Relaxed crystal structures

Ti3N (R-3c), relaxed in r2SCAN:
{"group": "R-3c", "cell": {"a": 5.131, "c": 14.483}, "sites": [["Ti", "18e", 0.3463, 0, 0.25], ["N", "6b", 0, 0, 0]]}

Ti3GeN (Cmcm), relaxed in r2SCAN:
{"group": "Cmcm", "cell": {"a": 3.17, "b": 10.455, "c": 8.065}, "sites": [["Ti", "4c", 0, 0.049, 0.25], ["Ti", "8f", 0, 0.373, 0.0479], ["Ge", "4c", 0, 0.7459, 0.25], ["N", "4a", 0, 0, 0]]}
